Relaxed structures from a DFT study of these cases:
- an O dangling bond (backed by two Hf) with added H near the interface of amorphous HfO2 on monolayer WSe2
- an O dangling bond (backed by two Hf) near the interface of amorphous HfO2 on monolayer WSe2

They can include metastable forms and reference structures, such as a clean host or a free molecule. Learned potentials proposed many of the starting structures, and made any amorphous part.

A periodic cell (H7Hf50O104Se32W16, charge -1), relaxed in r2SCAN+rVV10:
209
Lattice="13.1978 0 0 0 11.4296 0 0 0 20.1295" pbc="T T T"
Se 8.631 0.673 1.533
Se 6.945 3.523 1.515
Se 10.286 3.524 1.517
Se 8.614 6.407 1.517
Se 1.993 0.663 1.612
Se 5.29 0.698 1.598
Se 11.928 0.675 1.572
Se 0.362 3.525 1.571
Se 3.627 3.501 1.602
Se 1.995 6.397 1.591
Se 5.254 6.387 1.557
Se 11.933 6.385 1.553
Se 0.364 9.248 1.581
Se 3.621 9.287 1.605
Se 6.976 9.275 1.557
Se 10.285 9.258 1.554
W 5.316 2.606 3.245
W 8.623 2.59 3.178
W 11.902 2.581 3.233
W 0.345 5.43 3.242
W 3.628 5.422 3.239
W 6.96 5.436 3.17
W 10.268 5.431 3.184
W 5.301 8.319 3.202
W 8.623 8.309 3.202
W 11.911 8.284 3.231
W 6.982 11.175 3.22
W 10.269 11.159 3.226
W 1.986 2.566 3.271
W 2.003 8.3 3.263
W 0.351 11.142 3.271
W 3.652 11.162 3.283
Se 7.006 3.559 4.847
Se 5.313 6.396 4.827
Se 8.608 6.384 4.832
Se 5.351 0.706 4.923
Se 8.625 0.704 4.88
Se 11.894 0.684 4.917
Se 0.33 3.538 4.92
Se 3.64 3.529 4.916
Se 10.242 3.547 4.87
Se 1.982 6.384 4.906
Se 11.882 6.378 4.898
Se 0.343 9.23 4.929
Se 3.675 9.238 4.923
Se 10.257 9.248 4.893
Se 6.968 9.253 4.87
Se 1.995 0.665 4.951
H 5.827 6.647 7.052
H 2.824 5.65 7.199
O 5.455 3.428 7.268
H 8.491 7.02 7.319
H 0.382 0.342 7.546
O 3.55 6.065 7.685
O 0.134 10.846 7.717
O 0.96 2.081 7.767
O 10.998 2.477 7.831
O 6.153 6.289 7.892
O 8.403 7.717 7.984
Hf 5.976 1.72 8.101
O 2.846 9.384 8.162
O 4.034 0.959 8.27
O 7.983 1.341 8.451
O 13.113 5.028 8.469
O 1.064 7.661 8.531
Hf 12.703 3.155 8.629
Hf 5.014 4.698 8.742
O 11.949 8.624 8.888
O 10.684 6.381 9.005
O 6.038 11.143 8.953
Hf 2.41 1.885 9.085
Hf 3.02 7.522 9.088
Hf 0.664 9.636 9.12
O 3.185 3.799 9.154
Hf 10.019 8.251 9.3
O 5.041 8.539 9.297
Hf 4.085 10.473 9.282
Hf 9.934 2.003 9.363
Hf 12.745 6.683 9.535
Hf 6.838 7.47 9.479
O 8.787 3.733 9.601
O 5.825 2.89 9.71
O 9.882 11.198 9.723
O 8.118 9.185 9.844
O 2.106 11.389 9.79
Hf 7.821 11.214 9.889
O 0.845 2.897 10.24
O 6.528 5.445 10.195
O 4.151 6.107 10.189
O 11.75 1.325 10.302
O 11.314 3.633 10.328
Hf 9.932 5.175 10.589
O 1.678 6.22 10.591
O 2.3 9.024 10.589
O 8.811 7.021 10.714
O 13.067 10.569 10.925
Hf 7.316 3.321 11.035
Hf 2.351 4.338 11.014
O 8.401 1.444 11.085
O 3.187 2.09 11.116
O 13.162 8.02 11.151
O 10.511 8.972 11.2
O 11.597 6.073 11.356
O 4.293 10.75 11.352
Hf 11.172 11.093 11.368
O 6.403 7.835 11.57
O 7.08 10.483 11.696
Hf 12.63 2.623 11.832
Hf 1.715 10.997 11.831
Hf 5.255 6.056 11.904
O 8.851 4.361 12.111
Hf 1.759 7.73 12.112
Hf 8.464 8.722 12.073
O 6.296 1.88 12.277
Hf 4.395 1.273 12.426
O 0.878 4.211 12.386
O 3.763 4.692 12.369
O 6.32 4.41 12.538
O 3.84 7.803 12.469
Hf 11.736 7.652 12.629
Hf 5.298 9.358 12.615
O 0.772 1.228 12.652
O 11.268 1.221 12.783
O 9.382 10.654 12.874
Hf 7.651 0.515 13.135
O 1.381 9.484 13.136
O 11.779 3.704 13.345
O 2.96 0.155 13.361
O 9.779 8.025 13.47
O 0.478 7.071 13.565
O 11.929 9.52 13.644
O 5.61 11.287 13.622
O 7.168 8.901 13.713
O 8.555 2.249 13.777
O 3.703 2.475 13.978
Hf 7.859 4.226 13.954
Hf 0.06 5.038 14.134
O 7.987 6.231 14.09
O 11.484 6.186 14.103
O 5.254 6.312 14.061
Hf 10.534 2.421 14.305
Hf 4.298 4.355 14.434
Hf 1.884 1.525 14.47
O 2.701 5.593 14.58
O 4.817 9.002 14.628
O 0.68 3.096 14.818
Hf 10.258 10.052 14.776
O 6.25 3.912 15.107
O 9.588 4.254 15.121
Hf 9.803 6.49 15.123
Hf 6.682 7.509 15.129
Hf 0.345 9.397 15.06
O 7.688 11.34 15.117
Hf 3.518 7.298 15.239
O 10.164 0.658 15.326
O 1.228 11.244 15.445
Hf 5.635 10.726 15.566
O 2.112 8.637 15.74
O 10.125 8.377 15.925
O 11.935 10.352 15.985
O 11.527 2.573 16.112
O 0.056 5.165 16.149
O 5.199 7.089 16.411
O 2.278 2.081 16.478
O 4.217 3.96 16.52
O 8.005 6.745 16.482
O 6.059 1.149 16.633
O 6.68 9.32 16.601
O 12.962 8.023 16.732
O 8.122 2.856 16.845
O 4.013 11.07 16.805
Hf 8.308 0.794 16.937
Hf 0.231 3.196 16.897
O 10.529 5.832 16.87
Hf 6.205 3.407 17.101
O 2.937 6.599 17.055
Hf 11.385 0.58 17.156
O 9.595 10.613 17.198
Hf 1.931 0.151 17.413
Hf 10.046 3.807 17.375
O 0.084 1.168 17.625
Hf 1.668 8.034 17.797
Hf 10.692 8.886 17.825
Hf 12.401 6.104 17.853
O 9.961 1.693 18.005
Hf 3.203 3.119 18.085
O 6.338 5.156 18.084
O 11.931 4.094 18.192
Hf 4.67 6.502 18.238
O 1.357 9.966 18.322
Hf 5.074 0.516 18.407
O 1.405 3.741 18.389
Hf 8.039 6.388 18.41
O 7.287 0.051 18.532
O 8.818 8.36 18.646
Hf 7.045 9.432 18.566
O 5.217 2.582 18.673
O 11.73 10.494 18.684
O 3.106 1.131 18.788
O 9.003 4.72 18.777
O 0.823 6.658 18.873
O 11.29 7.396 18.896
O 3.565 8.128 18.919
H 12.681 10.346 18.862
O 6.354 7.531 18.967
O 3.568 4.988 19.141
H 4.081 8.953 19.14
H 2.637 5.291 19.205
O 5.23 10.113 19.177

A periodic cell (H7Hf50O104Se32W16, net moment 1 μB), relaxed in r2SCAN+rVV10:
209
Lattice="13.1978 0 0 0 11.4296 0 0 0 20.1295" pbc="T T T"
Se 8.639 0.667 1.523
Se 6.961 3.517 1.506
Se 10.299 3.52 1.516
Se 8.624 6.402 1.514
Se 11.946 6.374 1.546
Se 2.01 0.659 1.602
Se 5.305 0.689 1.602
Se 11.94 0.663 1.568
Se 0.373 3.52 1.564
Se 3.644 3.493 1.594
Se 2.015 6.395 1.579
Se 5.269 6.38 1.559
Se 0.375 9.243 1.575
Se 3.637 9.277 1.597
Se 6.992 9.266 1.553
Se 10.297 9.251 1.552
W 5.334 2.61 3.244
W 8.636 2.58 3.175
W 11.918 2.565 3.229
W 0.374 5.434 3.234
W 3.636 5.405 3.236
W 6.976 5.422 3.169
W 10.272 5.433 3.182
W 5.319 8.321 3.199
W 8.638 8.3 3.203
W 11.925 8.267 3.226
W 7 11.162 3.219
W 10.271 11.159 3.222
W 1.995 2.561 3.264
W 2.008 8.293 3.259
W 0.378 11.141 3.268
W 3.66 11.146 3.278
Se 5.324 6.386 4.819
Se 8.618 6.377 4.837
Se 5.36 0.696 4.911
Se 8.635 0.699 4.883
Se 11.908 0.673 4.914
Se 0.344 3.534 4.913
Se 3.655 3.519 4.917
Se 10.258 3.541 4.865
Se 7.02 3.551 4.853
Se 2 6.381 4.909
Se 11.9 6.368 4.894
Se 0.354 9.226 4.927
Se 3.686 9.228 4.923
Se 6.983 9.246 4.875
Se 10.274 9.242 4.888
Se 2.011 0.663 4.951
H 5.77 6.696 7.068
O 5.462 3.431 7.26
H 2.752 5.583 7.339
H 8.501 6.983 7.35
H 0.382 0.346 7.556
O 3.524 6.057 7.678
O 0.141 10.843 7.693
O 0.952 2.089 7.761
O 10.997 2.483 7.827
O 6.12 6.314 7.885
O 8.404 7.706 7.983
Hf 5.969 1.728 8.123
O 2.853 9.383 8.152
O 4.026 0.964 8.263
O 7.976 1.346 8.448
O 13.115 5.038 8.455
O 1.06 7.671 8.529
Hf 12.699 3.167 8.636
Hf 5.008 4.707 8.739
O 11.947 8.632 8.887
O 10.685 6.386 9.006
O 6.032 11.146 8.954
Hf 2.403 1.89 9.085
O 3.179 3.801 9.14
Hf 3.014 7.528 9.099
Hf 0.655 9.643 9.12
Hf 10.018 8.256 9.306
O 5.028 8.533 9.309
Hf 4.077 10.476 9.282
Hf 9.935 2.009 9.367
Hf 12.745 6.688 9.54
Hf 6.837 7.476 9.482
O 8.786 3.739 9.599
O 5.815 2.905 9.715
O 9.881 11.206 9.724
O 8.115 9.189 9.835
O 2.098 11.392 9.782
Hf 7.82 11.216 9.888
O 0.845 2.909 10.24
O 6.518 5.462 10.18
O 4.121 6.077 10.2
O 11.745 1.336 10.308
O 11.317 3.645 10.325
Hf 9.932 5.182 10.593
O 1.661 6.231 10.59
O 2.296 9.03 10.582
O 8.806 7.025 10.713
O 13.065 10.581 10.923
Hf 7.319 3.326 11.036
Hf 2.357 4.353 11.012
O 8.4 1.45 11.084
O 3.184 2.089 11.112
O 13.153 8.032 11.155
O 10.505 8.978 11.201
O 11.595 6.081 11.361
O 4.284 10.756 11.352
Hf 11.17 11.101 11.375
O 6.398 7.837 11.569
O 7.078 10.488 11.692
Hf 12.632 2.637 11.839
Hf 1.714 11.014 11.829
Hf 5.247 6.057 11.903
O 8.857 4.355 12.113
Hf 1.748 7.743 12.113
Hf 8.461 8.724 12.074
O 6.297 1.89 12.277
Hf 4.394 1.282 12.428
O 0.884 4.225 12.39
O 3.763 4.687 12.38
O 6.329 4.423 12.528
O 3.832 7.803 12.458
Hf 11.729 7.659 12.636
Hf 5.29 9.361 12.608
O 0.772 1.242 12.658
O 11.267 1.232 12.789
O 9.38 10.66 12.874
Hf 7.653 0.521 13.131
O 1.376 9.501 13.136
O 2.959 0.163 13.363
O 11.791 3.712 13.361
O 9.772 8.02 13.465
O 0.476 7.092 13.578
O 11.916 9.532 13.644
O 5.612 11.292 13.617
O 7.157 8.905 13.71
O 8.558 2.25 13.784
O 3.703 2.479 13.984
Hf 7.858 4.226 13.953
Hf 0.073 5.05 14.148
O 7.986 6.231 14.078
O 11.49 6.193 14.117
O 5.241 6.311 14.06
Hf 10.538 2.431 14.312
Hf 4.289 4.359 14.442
Hf 1.885 1.531 14.474
O 2.686 5.597 14.589
O 4.799 9.005 14.621
O 0.696 3.113 14.837
Hf 10.241 10.066 14.783
O 6.246 3.91 15.102
O 9.59 4.261 15.13
Hf 9.799 6.491 15.124
Hf 6.674 7.503 15.113
Hf 0.336 9.412 15.051
O 7.704 11.324 15.11
Hf 3.504 7.301 15.247
O 10.163 0.671 15.342
O 1.228 11.243 15.448
Hf 5.641 10.721 15.554
O 2.072 8.618 15.758
O 10.119 8.381 15.913
O 11.931 10.354 15.99
O 11.533 2.579 16.124
O 0.048 5.179 16.172
O 5.193 7.095 16.407
O 2.29 2.072 16.486
O 4.219 3.963 16.528
O 7.994 6.739 16.462
O 6.071 1.136 16.625
O 6.684 9.31 16.585
O 8.128 2.85 16.846
O 12.906 8.046 16.794
O 4.022 11.056 16.807
Hf 8.322 0.787 16.928
Hf 0.234 3.204 16.909
O 10.5 5.851 16.904
Hf 6.211 3.402 17.096
O 2.935 6.603 17.069
Hf 11.392 0.585 17.164
O 9.613 10.603 17.203
Hf 1.938 0.146 17.416
Hf 10.043 3.803 17.386
O 0.094 1.17 17.633
Hf 1.662 8.03 17.816
Hf 10.759 8.878 17.796
Hf 12.387 6.102 17.882
O 9.966 1.692 18.018
Hf 3.213 3.108 18.086
O 6.348 5.151 18.076
O 11.928 4.094 18.211
Hf 4.686 6.497 18.231
O 1.371 9.964 18.345
Hf 5.088 0.499 18.396
O 1.416 3.73 18.407
Hf 8.067 6.387 18.385
O 7.302 0.041 18.525
Hf 7.078 9.42 18.535
O 8.842 8.349 18.627
O 5.228 2.568 18.672
O 11.751 10.498 18.692
O 3.119 1.117 18.796
O 9.002 4.706 18.801
O 0.821 6.651 18.897
O 11.294 7.404 18.939
O 3.573 8.118 18.936
H 12.706 10.357 18.855
O 6.378 7.522 18.964
O 3.581 4.983 19.148
H 4.096 8.944 19.137
H 2.648 5.284 19.188
O 5.26 10.104 19.19

A periodic cell (H7Hf50O104Se32W16, charge -1), relaxed in HSE06+D3(BJ):
209
Lattice="13.1978 0 0 0 11.4296 0 0 0 20.1295" pbc="T T T"
Se 8.624 0.693 1.546
Se 6.938 3.544 1.536
Se 10.281 3.544 1.531
Se 8.605 6.422 1.539
Se 1.994 0.683 1.623
Se 5.284 0.719 1.619
Se 11.926 0.693 1.58
Se 0.362 3.545 1.583
Se 3.628 3.527 1.62
Se 1.994 6.416 1.607
Se 5.248 6.404 1.585
Se 11.929 6.405 1.562
Se 0.366 9.266 1.595
Se 3.617 9.302 1.623
Se 6.966 9.293 1.58
Se 10.28 9.276 1.569
W 5.311 2.627 3.25
W 8.619 2.609 3.179
W 11.9 2.6 3.228
W 3.624 5.442 3.249
W 0.342 5.452 3.239
W 6.955 5.454 3.18
W 10.264 5.45 3.184
W 5.295 8.338 3.211
W 8.617 8.326 3.203
W 11.908 8.303 3.228
W 6.978 11.194 3.221
W 10.265 11.18 3.222
W 1.987 2.586 3.269
W 2 8.317 3.267
W 0.349 11.163 3.266
W 3.647 11.18 3.284
Se 7.004 3.575 4.841
Se 5.311 6.417 4.825
Se 8.607 6.403 4.824
Se 1.99 0.686 4.933
Se 5.346 0.723 4.905
Se 8.623 0.723 4.864
Se 11.891 0.703 4.896
Se 3.637 3.546 4.907
Se 0.327 3.557 4.9
Se 10.241 3.565 4.854
Se 1.976 6.401 4.898
Se 11.88 6.399 4.88
Se 0.338 9.252 4.912
Se 3.669 9.259 4.914
Se 6.965 9.275 4.859
Se 10.255 9.268 4.874
H 5.903 6.533 7.032
H 2.854 5.649 7.208
O 5.458 3.433 7.282
H 8.415 7.023 7.355
H 0.371 0.314 7.56
O 3.567 6.057 7.706
O 0.119 10.826 7.731
O 0.97 2.1 7.768
O 10.993 2.462 7.831
O 6.21 6.216 7.89
O 8.332 7.724 8.009
Hf 5.986 1.716 8.092
O 2.788 9.407 8.185
O 4.022 0.976 8.255
O 7.99 1.315 8.435
O 13.08 5.022 8.466
Hf 12.688 3.148 8.623
O 1.06 7.627 8.564
Hf 5.039 4.679 8.773
O 11.909 8.588 8.873
O 10.618 6.365 8.968
O 6.023 11.191 8.974
Hf 2.412 1.905 9.082
Hf 3.051 7.544 9.072
Hf 0.66 9.601 9.117
O 3.195 3.842 9.209
O 5.056 8.648 9.18
Hf 9.956 8.231 9.31
Hf 4.068 10.508 9.275
Hf 9.911 1.982 9.35
Hf 12.668 6.686 9.484
Hf 6.725 7.469 9.487
O 8.777 3.697 9.611
O 5.83 2.854 9.709
O 9.859 11.17 9.721
O 2.11 11.422 9.818
O 8.079 9.17 9.865
Hf 7.805 11.206 9.899
O 4.465 6.375 10.087
O 0.819 2.866 10.235
O 11.716 1.301 10.308
O 11.298 3.616 10.321
O 6.579 5.338 10.255
Hf 9.9 5.16 10.568
O 1.94 6.202 10.609
O 2.305 9.035 10.604
O 8.825 7.022 10.741
O 13.045 10.527 10.916
O 8.391 1.426 11.08
O 3.19 2.136 11.124
Hf 7.296 3.322 11.058
Hf 2.322 4.252 11.075
O 0.004 7.935 11.111
O 10.512 8.961 11.202
O 11.569 6.075 11.303
O 4.335 10.751 11.339
Hf 11.148 11.071 11.357
O 6.413 7.853 11.573
O 7.097 10.478 11.724
Hf 12.59 2.577 11.823
Hf 1.679 10.954 11.835
Hf 5.307 6.061 11.925
O 8.822 4.374 12.107
Hf 1.804 7.686 12.096
Hf 8.475 8.722 12.086
O 6.295 1.861 12.287
O 3.802 4.737 12.303
Hf 4.395 1.249 12.404
O 0.829 4.175 12.387
O 3.864 7.815 12.514
O 0.758 1.201 12.637
O 6.299 4.379 12.614
Hf 11.764 7.624 12.604
Hf 5.321 9.366 12.641
O 11.27 1.179 12.792
O 9.394 10.643 12.886
O 1.389 9.434 13.139
Hf 7.651 0.512 13.153
O 2.946 0.155 13.322
O 11.724 3.669 13.317
O 0.492 6.959 13.483
O 9.814 8.065 13.51
O 11.99 9.461 13.647
O 5.597 11.284 13.635
O 7.192 8.898 13.721
O 8.565 2.25 13.768
O 3.703 2.482 13.941
Hf 7.897 4.236 13.971
Hf 13.188 4.99 14.109
O 8.025 6.242 14.13
O 11.461 6.174 14.067
O 5.325 6.337 14.064
Hf 10.529 2.375 14.319
Hf 1.883 1.53 14.447
Hf 4.385 4.335 14.401
O 2.826 5.571 14.575
O 4.874 9.004 14.656
Hf 10.343 10.001 14.747
O 0.629 3.049 14.795
O 6.31 3.93 15.148
O 9.601 4.233 15.142
Hf 0.405 9.388 15.073
O 7.643 11.392 15.144
Hf 9.823 6.509 15.151
Hf 3.579 7.291 15.224
Hf 6.713 7.53 15.161
O 10.162 0.607 15.327
O 1.27 11.25 15.435
Hf 5.637 10.747 15.591
O 2.198 8.655 15.713
O 10.155 8.388 15.983
O 11.977 10.361 15.961
O 11.511 2.545 16.12
O 0.062 5.128 16.11
O 5.235 7.079 16.426
O 2.266 2.087 16.456
O 4.252 3.922 16.494
O 8.037 6.779 16.53
O 13.095 7.952 16.623
O 6.672 9.35 16.646
O 6.057 1.173 16.682
O 10.567 5.809 16.847
O 4.027 11.097 16.827
O 8.128 2.85 16.89
Hf 0.22 3.179 16.889
Hf 8.294 0.796 16.979
O 2.968 6.602 17.04
Hf 6.212 3.397 17.125
Hf 11.376 0.552 17.159
O 9.575 10.64 17.266
Hf 1.924 0.166 17.404
Hf 10.064 3.805 17.387
O 0.075 1.157 17.616
Hf 12.438 6.128 17.791
Hf 1.698 8.032 17.766
Hf 10.545 8.903 17.922
O 9.971 1.693 18.012
Hf 3.199 3.127 18.057
O 6.325 5.155 18.115
O 11.951 4.108 18.17
Hf 4.656 6.5 18.245
O 1.345 9.961 18.269
Hf 5.06 0.538 18.437
O 1.406 3.738 18.363
Hf 7.989 6.375 18.448
O 7.258 0.051 18.571
Hf 6.974 9.439 18.623
O 5.196 2.596 18.696
O 11.727 10.462 18.68
O 3.089 1.154 18.78
O 9.014 4.749 18.774
O 0.834 6.672 18.843
O 11.32 7.407 18.842
O 8.754 8.365 18.755
H 12.675 10.28 18.807
O 3.561 8.122 18.934
O 6.312 7.529 19.003
O 3.552 4.982 19.136
H 2.624 5.279 19.193
H 4.064 8.944 19.162
O 5.186 10.132 19.22

A periodic cell (H7Hf50O104Se32W16, net moment 1 μB), relaxed in HSE06+D3(BJ):
209
Lattice="13.1978 0 0 0 11.4296 0 0 0 20.1295" pbc="T T T"
Se 8.624 0.695 1.536
Se 6.944 3.545 1.527
Se 10.285 3.547 1.528
Se 8.607 6.425 1.537
Se 2.001 0.686 1.61
Se 5.29 0.717 1.619
Se 11.929 0.689 1.574
Se 0.365 3.547 1.573
Se 3.636 3.526 1.61
Se 2.004 6.419 1.592
Se 5.254 6.405 1.583
Se 11.932 6.403 1.553
Se 0.368 9.267 1.587
Se 3.623 9.299 1.611
Se 6.973 9.29 1.576
Se 10.282 9.277 1.566
W 5.319 2.636 3.247
W 8.623 2.608 3.175
W 11.907 2.593 3.223
W 3.624 5.435 3.244
W 6.96 5.449 3.178
W 0.359 5.46 3.23
W 10.262 5.458 3.181
W 5.301 8.344 3.206
W 8.624 8.325 3.205
W 11.914 8.296 3.222
W 6.986 11.19 3.219
W 10.259 11.186 3.218
W 1.987 2.588 3.261
W 2 8.316 3.26
W 0.365 11.168 3.261
W 3.646 11.171 3.276
Se 7.008 3.575 4.845
Se 10.247 3.566 4.85
Se 5.311 6.416 4.818
Se 8.609 6.402 4.827
Se 1.997 0.69 4.932
Se 5.346 0.72 4.894
Se 8.624 0.725 4.866
Se 11.896 0.7 4.894
Se 3.642 3.545 4.907
Se 0.333 3.56 4.893
Se 1.984 6.404 4.899
Se 11.888 6.396 4.877
Se 0.342 9.253 4.907
Se 3.67 9.256 4.913
Se 6.97 9.274 4.862
Se 10.263 9.271 4.87
H 5.853 6.574 7.042
O 5.461 3.433 7.273
H 2.779 5.573 7.344
H 8.427 6.98 7.384
H 0.373 0.314 7.569
O 3.541 6.042 7.693
O 0.126 10.819 7.706
O 0.966 2.103 7.76
O 10.994 2.462 7.825
O 6.183 6.235 7.881
O 8.34 7.706 8.008
Hf 5.979 1.724 8.113
O 4.017 0.976 8.248
O 2.796 9.405 8.169
O 7.984 1.319 8.43
O 13.085 5.024 8.447
Hf 12.686 3.153 8.628
O 1.06 7.632 8.555
Hf 5.031 4.687 8.77
O 11.913 8.588 8.869
O 10.627 6.364 8.97
O 6.02 11.191 8.972
Hf 2.407 1.903 9.083
Hf 3.048 7.547 9.073
Hf 0.656 9.603 9.115
O 3.188 3.842 9.2
O 5.052 8.639 9.184
Hf 9.963 8.23 9.313
Hf 4.066 10.506 9.273
Hf 9.911 1.986 9.35
Hf 12.678 6.684 9.487
Hf 6.733 7.47 9.489
O 8.778 3.702 9.607
O 5.819 2.868 9.714
O 9.859 11.175 9.718
O 2.104 11.417 9.809
O 8.081 9.17 9.854
Hf 7.806 11.205 9.895
O 4.438 6.356 10.092
O 0.817 2.868 10.235
O 6.577 5.353 10.239
O 11.71 1.308 10.313
O 11.302 3.622 10.316
Hf 9.904 5.162 10.57
O 1.91 6.199 10.603
O 2.308 9.029 10.592
O 8.827 7.024 10.741
O 13.046 10.534 10.911
O 8.389 1.43 11.075
O 3.186 2.132 11.119
Hf 7.3 3.327 11.056
Hf 2.318 4.255 11.075
O 0.001 7.946 11.11
O 10.513 8.964 11.2
O 11.574 6.076 11.306
O 4.324 10.753 11.338
Hf 11.149 11.073 11.357
O 6.41 7.853 11.567
O 7.097 10.479 11.717
Hf 12.59 2.579 11.829
Hf 1.681 10.96 11.834
Hf 5.3 6.062 11.922
O 8.827 4.369 12.105
Hf 1.799 7.689 12.093
Hf 8.474 8.723 12.083
O 6.294 1.868 12.285
O 3.796 4.735 12.307
Hf 4.393 1.254 12.405
O 0.83 4.172 12.393
O 3.861 7.814 12.507
O 0.758 1.204 12.64
O 6.304 4.388 12.604
Hf 11.765 7.625 12.604
Hf 5.315 9.367 12.633
O 11.272 1.177 12.802
O 9.393 10.647 12.881
Hf 7.65 0.515 13.147
O 1.389 9.438 13.137
O 2.946 0.158 13.326
O 11.726 3.669 13.326
O 0.492 6.964 13.485
O 9.815 8.066 13.504
O 11.989 9.468 13.647
O 5.598 11.287 13.627
O 7.187 8.9 13.714
O 8.568 2.249 13.772
O 3.698 2.484 13.943
Hf 7.896 4.236 13.969
Hf 13.191 4.992 14.117
O 8.026 6.243 14.117
O 11.464 6.178 14.073
O 5.316 6.336 14.061
Hf 10.53 2.374 14.326
Hf 4.377 4.338 14.403
Hf 1.881 1.531 14.45
O 2.817 5.573 14.581
O 4.866 9.006 14.648
Hf 10.339 10.003 14.735
O 0.632 3.055 14.808
O 6.306 3.928 15.143
O 9.601 4.24 15.147
Hf 9.82 6.509 15.147
Hf 6.707 7.527 15.143
Hf 0.399 9.393 15.074
O 7.645 11.387 15.138
Hf 3.571 7.294 15.225
O 10.15 0.606 15.349
O 1.261 11.249 15.44
Hf 5.637 10.747 15.579
O 2.18 8.649 15.723
O 10.138 8.397 15.971
O 11.963 10.353 15.974
O 11.51 2.546 16.13
O 0.055 5.134 16.121
O 5.231 7.087 16.422
O 2.27 2.082 16.462
O 4.251 3.924 16.497
O 8.027 6.773 16.511
O 6.674 9.348 16.632
O 6.059 1.172 16.673
O 13.073 7.964 16.652
O 4.03 11.089 16.827
O 8.131 2.851 16.892
Hf 0.218 3.184 16.897
O 10.549 5.829 16.867
Hf 8.301 0.796 16.969
O 2.967 6.605 17.047
Hf 6.212 3.393 17.118
Hf 11.374 0.554 17.173
O 9.573 10.642 17.311
Hf 1.923 0.164 17.409
Hf 10.061 3.807 17.392
O 0.077 1.158 17.626
Hf 12.428 6.135 17.803
Hf 1.696 8.031 17.775
Hf 10.575 8.903 17.901
O 9.973 1.702 18.025
Hf 3.203 3.12 18.055
O 6.329 5.152 18.11
O 11.948 4.114 18.181
Hf 4.664 6.498 18.237
O 1.354 9.961 18.29
Hf 5.066 0.527 18.425
O 1.41 3.73 18.377
Hf 8.001 6.375 18.424
O 7.258 0.051 18.565
Hf 6.997 9.437 18.593
O 5.199 2.587 18.696
O 8.769 8.357 18.742
O 11.744 10.461 18.691
O 3.094 1.145 18.788
O 9.014 4.746 18.792
H 12.696 10.278 18.795
O 0.832 6.672 18.859
O 11.323 7.417 18.872
O 3.567 8.115 18.95
O 6.327 7.527 19.002
O 3.557 4.982 19.141
H 2.627 5.276 19.172
H 4.08 8.938 19.156
O 5.208 10.127 19.231
